Hexagonal PbZnOTe from first principles

PbZnOTe was derived from SrZnOTe (P63mc; itself a constructed crystal) by replacing Sr by Pb.

How was it computed?
VASP relaxed the cell in PBEsol, with PBE PAW potentials (O, Zn, Te, Pb_d), a 520 eV cutoff, Gaussian smearing of 0.02 eV. That geometry also served for G0W0@PBEsol (VASP). A copy was also relaxed with the machine-learned potential MACE-MPA-0.

Computing times, on virtual CPUs of a shared Intel Xeon server
Method | k-points | One run
PBEsol (VASP) | 7×7×2 | 90 s on 1 CPU
r2SCAN (VASP) | 7×7×2 | 3.6 min on 2 CPUs
TM (VASP) | 7×7×2 | 3 min on 4 CPUs
DD-r2SCANH (VASP) | 4×4×1 | 2.1 min on 4 CPUs
HSE06 (VASP) | 5×5×2 | 8.4 min on 16 CPUs
G0W0@PBEsol (VASP) | 4×4×1 | 23 min on 16 CPUs
evGW0@PBEsol (VASP) | 4×4×1 | 14 min on 16 CPUs
MACE-MPA-0 | n/a | under 1 s on 1 CPU
One run is the wall time to compute the 8-atom cell from scratch, at fixed geometry with those k-points, plus any analysis of its bands, orbitals and charges, which differs between methods. One run of DD-r2SCANH (VASP) leaves out the run for its permittivity. Semilocal runs correct the energies, forces and stresses of HSE06 (VASP) for a coarse k-mesh, and a single run's time leaves them out.

The G0W0@PBEsol gap is rough, as its basis and k-mesh aren't fully converged. Spin-orbit coupling is left out of the properties listed below, though the crystal holds Pb and Te.

Where are the atoms?
data_PbZnOTe
_symmetry_space_group_name_H-M 'P63mc'
_symmetry_Int_Tables_number 186
_cell_length_a 4.105
_cell_length_b 4.105
_cell_length_c 12.405
_cell_angle_alpha 90
_cell_angle_beta 90
_cell_angle_gamma 120
loop_
_atom_site_label
_atom_site_fract_x
_atom_site_fract_y
_atom_site_fract_z
O1 0 0 0.0472
Zn1 0 0 0.2018
Pb1 0.6667 0.3333 0.4922
Te1 0.3333 0.6667 0.2911

What does the calculation predict?
Property | Method and value
Band gap (eV) | PBEsol gives 1.08, G0W0@PBEsol gives 1.53
Formation energy (eV/atom) | PBEsol gives −0.763, MACE-MPA-0 gives −0.868
Volume per atom (Å³) | PBEsol gives 22.63, MACE-MPA-0 gives 24.46
Mean static permittivity | PBEsol gives 27.0
Bulk modulus (GPa) | PBEsol gives 58, MACE-MPA-0 gives 41

In PBEsol the gap is indirect; the valence edge is mainly Te p. The self-consistent evGW0@PBEsol in the program VASP gives a band gap of 1.60 eV. The hybrid DD-r2SCANH in the program VASP disagrees on the band gap, giving 1.97 eV.

What is known of its stability?
At 0 K, PBEsol finds no imaginary vibration at the zone centre.